Relaxed structures: Fd-3m YIr2(111) on R-3m HgIn(01-12)

4 cells of YIr2(111) on 6 of HgIn(01-12), with [1-21] along [01-1-1]; the film is strained by +4.7% and +3.6% in the plane and −3.0% along its normal. The learned potential PET-MAD placed the film on the substrate, for up to three pairs of terminations. DFT then relaxed up to 6 Å on each side of the interface, with the rest of the substrate held and the rest of the film rigid, and the same atoms of each slab alone.

The interface (30 Hg, 30 In, 48 Ir and 24 Y atoms), relaxed in r2SCAN+rVV10:
132
Lattice="0 9.6322 0 -11.0099 0 0 0 0 38.4" pbc="T T F"
Hg -10.996 4.582 6.564
Hg -7.326 4.582 6.564
Hg -3.656 4.582 6.564
Hg -10.996 9.398 6.564
Hg -7.326 9.398 6.564
Hg -3.656 9.398 6.564
In -9.161 2.176 6.884
In -5.491 2.176 6.884
In -1.821 2.176 6.884
In -9.161 6.992 6.884
In -5.491 6.992 6.884
In -1.821 6.992 6.884
Hg -9.186 0.672 9.527
Hg -5.516 0.672 9.527
Hg -1.846 0.672 9.527
Hg -9.186 5.488 9.527
Hg -5.516 5.488 9.527
Hg -1.846 5.488 9.527
In -7.346 3.109 9.613
In -3.676 3.109 9.613
In -0.006 3.109 9.613
In -7.346 7.925 9.613
In -3.676 7.925 9.613
In -0.006 7.925 9.613
Hg -7.34 2.019 12.371
Hg -3.67 2.019 12.371
Hg 0 2.019 12.371
In -9.175 4.428 12.371
In -5.505 4.428 12.371
In -1.835 4.428 12.371
Hg -7.34 6.836 12.371
Hg -3.67 6.836 12.371
Hg 0 6.836 12.371
In -9.175 9.244 12.371
In -5.505 9.244 12.371
In -1.835 9.244 12.371
In -3.503 0.612 14.916
In -3.788 5.419 14.913
In -10.876 5.551 14.932
In -7.378 0.808 15.112
Hg -5.484 8.026 15.059
Hg -9.177 8.064 15.062
In -0.067 0.802 15.162
Hg -9.244 3.133 15.313
Hg -1.861 3.24 15.255
In -7.299 5.64 15.251
Hg -5.494 3.068 15.432
Hg -1.908 7.808 15.579
Hg -4.062 1.444 17.587
Hg -7.505 3.993 17.657
Hg -0.652 5.609 17.675
Hg -3.641 5.81 17.707
Hg -0.225 9.033 17.745
In -8.885 7.198 17.788
In -5.978 7.816 17.841
In -1.063 2.405 17.94
Hg -7.67 0.638 18.078
In -4.969 3.673 19.711
In -10.143 3.837 19.729
In -2.372 8.605 19.72
Ir -2.708 1.856 19.946
Ir -10.551 6.971 19.87
Ir -7.649 2.554 19.968
Ir -4.694 6.918 19.961
Y -5.272 0.38 20.35
Y -10.238 0.509 20.415
Y -7.557 5.737 20.384
Y -2.112 5.28 20.452
Ir -0.796 2.921 21.937
Ir -7.703 0.575 22.046
Ir -10.4 5.407 22.044
Ir -9.066 7.799 22.023
Ir -0.768 7.825 22.036
Ir -2.063 0.553 22.118
Ir -9.066 2.901 22.141
Ir -6.301 2.964 22.134
Ir -3.515 3.049 22.118
Ir -4.941 5.375 22.073
Ir -6.295 7.795 22.073
Ir -3.587 7.812 22.157
Y -4.934 0.56 23.648
Y -7.705 5.354 23.648
Y -10.429 0.573 23.658
Y -2.167 5.382 23.676
Ir -10.501 3.78 24.132
Ir -7.695 8.595 24.135
Ir -4.928 3.745 24.199
Ir -2.178 8.564 24.185
Y -7.689 2.162 24.645
Y -2.169 2.175 24.608
Y -10.426 7.005 24.608
Y -4.958 6.973 24.633
Ir -10.447 2.169 26.264
Ir -4.942 2.169 26.264
Ir -9.078 4.581 26.264
Ir -6.318 4.574 26.265
Ir -3.573 4.581 26.264
Ir -0.813 4.574 26.265
Ir -7.694 6.985 26.264
Ir -2.19 6.985 26.264
Ir -9.07 9.39 26.265
Ir -6.326 9.397 26.264
Ir -3.565 9.39 26.265
Ir -0.821 9.397 26.264
Y -7.697 2.17 27.84
Y -2.192 2.17 27.84
Y -10.449 6.986 27.84
Y -4.944 6.986 27.84
Ir -10.447 0.569 28.415
Ir -4.942 0.569 28.415
Ir -7.695 5.385 28.415
Ir -2.19 5.385 28.415
Y -10.447 3.785 28.722
Y -4.942 3.785 28.722
Y -7.695 8.601 28.722
Y -2.19 8.601 28.722
Ir -9.019 1.403 30.44
Ir -6.365 1.415 30.443
Ir -3.514 1.403 30.44
Ir -0.86 1.415 30.443
Ir -7.694 3.722 30.443
Ir -2.189 3.722 30.443
Ir -9.117 6.232 30.443
Ir -6.267 6.219 30.44
Ir -3.612 6.232 30.443
Ir -0.762 6.219 30.44
Ir -10.446 8.538 30.443
Ir -4.941 8.538 30.443
Y -10.431 3.78 31.804
Y -4.926 3.78 31.804
Y -7.678 8.596 31.804
Y -2.173 8.596 31.804

The strained slab of Fd-3m YIr2(111) alone (48 Ir and 24 Y atoms), relaxed in r2SCAN+rVV10:
72
Lattice="0 9.6322 0 -11.0099 0 0 0 0 25.6" pbc="T T F"
Ir -7.831 2.089 6.922
Ir -2.364 2.066 6.935
Ir -10.595 6.893 6.927
Ir -5.112 6.889 6.931
Y -4.861 0.66 7.349
Y -7.596 5.435 7.349
Y -10.324 0.633 7.355
Y -2.083 5.479 7.354
Ir -2.079 0.539 8.913
Ir -7.608 0.553 8.923
Ir -9.048 3.082 8.909
Ir -3.541 3.111 8.899
Ir -10.345 5.364 8.92
Ir -4.844 5.359 8.915
Ir -6.296 7.922 8.899
Ir -0.788 7.907 8.906
Ir -6.325 2.965 8.973
Ir -0.82 2.963 8.971
Ir -9.08 7.789 8.971
Ir -3.572 7.773 8.971
Y -10.44 0.556 10.569
Y -4.941 0.556 10.57
Y -7.693 5.369 10.569
Y -2.183 5.375 10.57
Ir -10.486 3.74 11.034
Ir -4.975 3.743 11.035
Ir -7.726 8.552 11.035
Ir -2.23 8.56 11.034
Y -7.696 2.17 11.489
Y -2.189 2.171 11.483
Y -10.446 6.988 11.487
Y -4.943 6.987 11.484
Ir -10.439 2.178 13.145
Ir -4.934 2.178 13.145
Ir -9.07 4.591 13.146
Ir -6.31 4.584 13.147
Ir -3.566 4.591 13.146
Ir -0.805 4.584 13.147
Ir -7.687 6.994 13.145
Ir -2.182 6.994 13.145
Ir -9.062 9.4 13.147
Ir -6.318 9.407 13.146
Ir -3.558 9.4 13.147
Ir -0.813 9.407 13.146
Y -7.689 2.18 14.722
Y -2.184 2.18 14.722
Y -10.441 6.996 14.722
Y -4.937 6.996 14.722
Ir -10.44 0.579 15.296
Ir -4.935 0.579 15.296
Ir -7.687 5.395 15.296
Ir -2.182 5.395 15.296
Y -10.439 3.794 15.604
Y -4.934 3.794 15.604
Y -7.687 8.61 15.604
Y -2.182 8.61 15.604
Ir -9.011 1.412 17.321
Ir -6.357 1.425 17.325
Ir -3.506 1.412 17.321
Ir -0.852 1.425 17.325
Ir -7.686 3.731 17.324
Ir -2.181 3.731 17.324
Ir -9.109 6.241 17.325
Ir -6.259 6.228 17.321
Ir -3.604 6.241 17.325
Ir -0.754 6.228 17.321
Ir -10.439 8.547 17.324
Ir -4.934 8.547 17.324
Y -10.423 3.789 18.686
Y -4.918 3.789 18.686
Y -7.67 8.605 18.686
Y -2.165 8.605 18.686

The interface (30 Hg, 30 In, 48 Ir and 24 Y atoms), relaxed in r2SCAN+rVV10:
132
Lattice="0 9.6322 0 -11.0099 0 0 0 0 38.4" pbc="T T F"
Hg -10.996 4.582 6.596
Hg -7.326 4.582 6.596
Hg -3.656 4.582 6.596
Hg -10.996 9.398 6.596
Hg -7.326 9.398 6.596
Hg -3.656 9.398 6.596
In -9.161 2.176 6.916
In -5.491 2.176 6.916
In -1.821 2.176 6.916
In -9.161 6.992 6.916
In -5.491 6.992 6.916
In -1.821 6.992 6.916
Hg -9.186 0.672 9.559
Hg -5.516 0.672 9.559
Hg -1.846 0.672 9.559
In -7.346 3.109 9.645
In -3.676 3.109 9.645
In -0.006 3.109 9.645
Hg -9.186 5.488 9.559
Hg -5.516 5.488 9.559
Hg -1.846 5.488 9.559
In -7.346 7.925 9.645
In -3.676 7.925 9.645
In -0.006 7.925 9.645
Hg -7.34 2.019 12.403
Hg -3.67 2.019 12.403
Hg 0 2.019 12.403
In -9.175 4.428 12.403
In -5.505 4.428 12.403
In -1.835 4.428 12.403
Hg -7.34 6.836 12.403
Hg -3.67 6.836 12.403
Hg 0 6.836 12.403
In -9.175 9.244 12.403
In -5.505 9.244 12.403
In -1.835 9.244 12.403
Hg -5.667 6.577 14.868
In -8.053 0.653 15.027
In -4.952 0.987 15.011
In -2.751 5.831 14.973
Hg -2.481 2.873 15.091
Hg -9.598 3.166 15.088
In -0.471 0.461 15.154
In -10.709 6.456 15.19
In -8.047 5.603 16.173
Hg -6.643 2.89 16.496
Hg -9.494 8.62 16.909
Hg -6.448 8.558 16.901
Hg -2.938 0.522 16.972
Hg -4.451 4.638 17.021
Hg -1.834 7.549 17.029
Hg -0.536 3.906 17.063
Hg -10.662 0.804 18.908
In -5.216 0.702 18.987
In -7.993 2.278 19.031
Hg -7.975 5.466 18.951
In -2.435 5.481 19.037
In -2.382 2.348 19.096
In -10.674 7.048 19.086
In -5.191 7.06 19.067
Y -5.246 3.909 19.926
Y -7.984 8.678 19.85
Y -2.397 8.762 19.899
Y -10.645 3.882 19.969
Ir -6.573 1.467 21.342
Ir -9.331 1.457 21.403
Ir -3.835 1.49 21.364
Ir -1.044 1.459 21.39
Ir -7.945 3.899 21.391
Ir -2.439 3.904 21.386
Ir -9.294 6.289 21.393
Ir -6.578 6.287 21.374
Ir -3.793 6.301 21.378
Ir -1.061 6.287 21.385
Ir -10.692 8.729 21.371
Ir -5.176 8.719 21.356
Y -7.928 8.708 23.02
Y -2.432 8.706 23.042
Y -10.695 3.886 23.07
Y -5.186 3.889 23.054
Ir -7.917 2.281 23.426
Ir -2.425 2.269 23.426
Ir -10.685 7.119 23.424
Ir -5.197 7.103 23.42
Y -10.683 0.685 23.986
Y -5.187 0.683 23.959
Y -7.942 5.51 23.981
Y -2.438 5.509 23.975
Ir -7.938 0.691 25.55
Ir -2.433 0.691 25.55
Ir -6.569 3.103 25.55
Ir -1.064 3.103 25.55
Ir -10.69 5.507 25.55
Ir -5.185 5.507 25.55
Ir -9.322 7.919 25.55
Ir -3.817 7.919 25.55
Ir -9.313 3.096 25.551
Ir -3.809 3.096 25.551
Ir -6.561 7.912 25.551
Ir -1.056 7.912 25.551
Y -10.691 0.696 27.218
Y -5.186 0.696 27.218
Y -7.938 5.512 27.218
Y -2.433 5.512 27.218
Ir -10.684 3.905 27.655
Ir -5.179 3.905 27.655
Ir -7.931 8.722 27.655
Ir -2.427 8.722 27.655
Y -7.938 2.31 28.132
Y -2.433 2.31 28.132
Y -10.69 7.126 28.132
Y -5.185 7.126 28.132
Ir -10.697 2.329 29.794
Ir -5.192 2.329 29.794
Ir -9.338 4.72 29.797
Ir -6.539 4.702 29.796
Ir -3.833 4.72 29.797
Ir -1.034 4.702 29.796
Ir -7.944 7.145 29.794
Ir -2.439 7.145 29.794
Ir -9.292 9.518 29.796
Ir -6.585 9.536 29.797
Ir -3.787 9.518 29.796
Ir -1.08 9.536 29.797
Y -7.942 2.317 31.321
Y -2.437 2.317 31.321
Y -10.695 7.133 31.321
Y -5.19 7.133 31.321
Ir -10.673 0.712 31.776
Ir -5.168 0.712 31.776
Ir -7.92 5.528 31.776
Ir -2.415 5.528 31.776

The strained slab of Fd-3m YIr2(111) alone (48 Ir and 24 Y atoms), relaxed in r2SCAN+rVV10:
72
Lattice="0 9.6322 0 -11.0099 0 0 0 0 25.6" pbc="T T F"
Y -10.688 3.853 6.946
Y -5.182 3.853 6.945
Y -7.935 8.669 6.945
Y -2.43 8.669 6.946
Ir -9.335 1.456 8.279
Ir -6.532 1.457 8.279
Ir -3.829 1.456 8.279
Ir -1.028 1.456 8.279
Ir -7.935 3.932 8.29
Ir -2.43 3.932 8.291
Ir -9.285 6.273 8.279
Ir -6.582 6.272 8.279
Ir -3.78 6.272 8.279
Ir -1.077 6.272 8.279
Ir -10.687 8.748 8.29
Ir -5.183 8.748 8.291
Y -10.688 3.899 9.984
Y -5.183 3.899 9.983
Y -7.936 8.715 9.983
Y -2.431 8.715 9.984
Ir -7.933 2.292 10.318
Ir -2.429 2.292 10.318
Ir -10.686 7.108 10.318
Ir -5.181 7.108 10.318
Y -10.689 0.698 10.871
Y -5.184 0.698 10.871
Y -7.936 5.514 10.871
Y -2.431 5.514 10.871
Ir -7.935 0.702 12.455
Ir -2.43 0.702 12.455
Ir -9.31 3.107 12.456
Ir -6.566 3.114 12.455
Ir -3.805 3.107 12.456
Ir -1.061 3.114 12.455
Ir -10.687 5.518 12.455
Ir -5.182 5.518 12.455
Ir -9.318 7.93 12.455
Ir -6.558 7.924 12.456
Ir -3.813 7.93 12.455
Ir -1.053 7.924 12.456
Y -10.688 0.707 14.123
Y -5.183 0.707 14.123
Y -7.935 5.523 14.123
Y -2.43 5.523 14.123
Ir -10.681 3.917 14.56
Ir -5.176 3.917 14.56
Ir -7.928 8.733 14.56
Ir -2.423 8.733 14.56
Y -7.934 2.321 15.037
Y -2.429 2.321 15.037
Y -10.687 7.137 15.037
Y -5.182 7.137 15.037
Ir -10.694 2.34 16.699
Ir -5.189 2.34 16.699
Ir -9.334 4.731 16.702
Ir -6.536 4.713 16.701
Ir -3.829 4.731 16.702
Ir -1.031 4.713 16.701
Ir -7.941 7.157 16.699
Ir -2.436 7.157 16.699
Ir -9.289 9.529 16.701
Ir -6.582 9.547 16.702
Ir -3.784 9.529 16.701
Ir -1.077 9.547 16.702
Y -7.939 2.328 18.226
Y -2.434 2.328 18.226
Y -10.691 7.144 18.226
Y -5.186 7.144 18.226
Ir -10.67 0.723 18.681
Ir -5.165 0.723 18.681
Ir -7.917 5.539 18.681
Ir -2.412 5.539 18.681

The interface (30 Hg, 30 In, 48 Ir and 24 Y atoms), relaxed in r2SCAN+rVV10:
132
Lattice="0 9.6322 0 -11.0099 0 0 0 0 38.4" pbc="T T F"
Hg -10.996 4.582 7.037
Hg -7.326 4.582 7.037
Hg -3.656 4.582 7.037
Hg -10.996 9.398 7.037
Hg -7.326 9.398 7.037
Hg -3.656 9.398 7.037
In -9.161 2.176 7.357
In -5.491 2.176 7.357
In -1.821 2.176 7.357
In -9.161 6.992 7.357
In -5.491 6.992 7.357
In -1.821 6.992 7.357
Hg -9.186 0.672 9.999
Hg -5.516 0.672 9.999
Hg -1.846 0.672 9.999
Hg -9.186 5.488 9.999
Hg -5.516 5.488 9.999
Hg -1.846 5.488 9.999
In -7.346 3.109 10.085
In -3.676 3.109 10.085
In -0.006 3.109 10.085
In -7.346 7.925 10.085
In -3.676 7.925 10.085
In -0.006 7.925 10.085
Hg -7.34 2.019 12.844
Hg -3.67 2.019 12.844
Hg 0 2.019 12.844
In -9.175 4.428 12.844
In -5.505 4.428 12.844
In -1.835 4.428 12.844
Hg -7.34 6.836 12.844
Hg -3.67 6.836 12.844
Hg 0 6.836 12.844
In -9.175 9.244 12.844
In -5.505 9.244 12.844
In -1.835 9.244 12.844
In -3.829 1.175 15.544
In -0.831 1.555 15.534
Hg -9.183 2.946 15.5
In -3.344 5.939 15.529
In -6.312 6.414 15.504
Hg -9.038 7.72 15.491
In -7.24 0.588 15.686
Hg -5.74 3.405 15.72
In -0.008 5.422 15.692
Hg -1.546 8.242 15.741
Hg -2.429 3.689 16.903
Hg -4.803 8.582 16.907
Hg -7.757 4.715 17.415
Hg -10.446 9.47 17.427
In -5.149 1.908 18.409
In -2.126 6.71 18.405
In -8.994 2.348 18.565
In -9.198 7.138 18.588
Hg -7.434 0.046 18.729
In -0.971 2.122 18.732
Hg -10.811 4.871 18.706
In -6.192 6.948 18.725
Hg -4.565 4.695 18.784
Hg -2.613 9.515 18.79
Y -7.669 4.538 20.59
Y -10.505 9.351 20.595
Y -2.194 4.464 20.713
Y -4.987 9.285 20.709
Ir -10.463 2.903 20.868
Ir -4.957 2.867 20.918
Ir -7.715 7.713 20.872
Ir -2.227 7.675 20.919
Y -7.728 1.336 21.668
Y -2.233 1.29 21.715
Y -10.456 6.143 21.665
Y -4.938 6.111 21.714
Ir -10.452 1.331 23.061
Ir -4.976 1.33 23.103
Ir -9.111 3.707 23.051
Ir -6.316 3.686 23.077
Ir -3.618 3.674 23.103
Ir -0.797 3.674 23.092
Ir -7.727 6.146 23.064
Ir -2.191 6.146 23.105
Ir -9.07 8.519 23.052
Ir -6.374 8.49 23.094
Ir -3.554 8.493 23.102
Ir -0.857 8.502 23.072
Y -7.721 1.283 24.855
Y -2.207 1.285 24.874
Y -10.462 6.1 24.855
Y -4.965 6.102 24.874
Ir -7.712 4.507 25.126
Ir -2.202 4.509 25.143
Ir -10.474 9.325 25.124
Ir -4.975 9.326 25.143
Y -10.469 2.901 25.704
Y -4.964 2.901 25.704
Y -7.717 7.717 25.704
Y -2.212 7.717 25.704
Ir -9.122 0.479 27.333
Ir -6.298 0.474 27.337
Ir -3.617 0.479 27.333
Ir -0.793 0.474 27.337
Ir -7.709 2.941 27.331
Ir -2.204 2.941 27.331
Ir -9.05 5.29 27.337
Ir -6.37 5.295 27.333
Ir -3.545 5.29 27.337
Ir -0.865 5.295 27.333
Ir -10.462 7.757 27.331
Ir -4.957 7.757 27.331
Y -10.465 2.912 28.931
Y -4.96 2.912 28.931
Y -7.712 7.728 28.931
Y -2.207 7.728 28.931
Ir -7.712 1.302 29.343
Ir -2.207 1.302 29.343
Ir -10.465 6.118 29.343
Ir -4.96 6.118 29.343
Y -7.712 4.53 30.269
Y -2.207 4.53 30.269
Y -10.465 9.347 30.269
Y -4.96 9.347 30.269
Ir -9.11 2.142 31.356
Ir -6.306 2.147 31.356
Ir -3.605 2.142 31.356
Ir -0.801 2.147 31.356
Ir -10.466 4.462 31.352
Ir -4.961 4.462 31.352
Ir -9.058 6.963 31.356
Ir -6.357 6.958 31.356
Ir -3.553 6.963 31.356
Ir -0.853 6.958 31.356
Ir -7.713 9.278 31.352
Ir -2.208 9.278 31.352

The strained slab of Fd-3m YIr2(111) alone (48 Ir and 24 Y atoms), relaxed in r2SCAN+rVV10:
72
Lattice="0 9.6322 0 -11.0099 0 0 0 0 24" pbc="T T F"
Y -7.707 4.452 6.627
Y -2.202 4.452 6.627
Y -10.459 9.268 6.627
Y -4.955 9.268 6.627
Ir -10.46 2.894 6.949
Ir -4.955 2.894 6.949
Ir -7.708 7.71 6.949
Ir -2.203 7.71 6.949
Y -7.707 1.248 7.693
Y -2.202 1.248 7.693
Y -10.459 6.064 7.693
Y -4.954 6.064 7.693
Ir -10.459 1.293 9.093
Ir -4.954 1.293 9.093
Ir -9.11 3.635 9.106
Ir -6.304 3.635 9.107
Ir -3.605 3.635 9.106
Ir -0.8 3.635 9.107
Ir -7.706 6.109 9.093
Ir -2.201 6.109 9.093
Ir -9.057 8.451 9.107
Ir -6.357 8.451 9.106
Ir -3.552 8.451 9.107
Ir -0.852 8.451 9.106
Y -7.708 1.261 10.862
Y -2.204 1.261 10.862
Y -10.461 6.078 10.862
Y -4.956 6.078 10.862
Ir -7.71 4.492 11.148
Ir -2.205 4.492 11.148
Ir -10.462 9.308 11.148
Ir -4.957 9.308 11.148
Y -10.463 2.877 11.715
Y -4.958 2.877 11.715
Y -7.71 7.693 11.715
Y -2.205 7.693 11.715
Ir -9.116 0.455 13.343
Ir -6.291 0.45 13.348
Ir -3.611 0.455 13.343
Ir -0.786 0.45 13.348
Ir -7.703 2.917 13.342
Ir -2.198 2.917 13.342
Ir -9.044 5.266 13.348
Ir -6.363 5.271 13.343
Ir -3.539 5.266 13.348
Ir -0.859 5.271 13.343
Ir -10.455 7.733 13.342
Ir -4.95 7.733 13.342
Y -10.458 2.889 14.942
Y -4.954 2.889 14.942
Y -7.706 7.705 14.942
Y -2.201 7.705 14.942
Ir -7.706 1.278 15.354
Ir -2.201 1.278 15.354
Ir -10.458 6.094 15.354
Ir -4.953 6.094 15.354
Y -7.706 4.507 16.28
Y -2.201 4.507 16.28
Y -10.458 9.323 16.28
Y -4.953 9.323 16.28
Ir -9.104 2.118 17.367
Ir -6.3 2.123 17.367
Ir -3.599 2.118 17.367
Ir -0.795 2.123 17.367
Ir -10.459 4.439 17.362
Ir -4.954 4.439 17.362
Ir -9.052 6.939 17.367
Ir -6.351 6.934 17.367
Ir -3.547 6.939 17.367
Ir -0.846 6.934 17.367
Ir -7.707 9.255 17.362
Ir -2.202 9.255 17.362
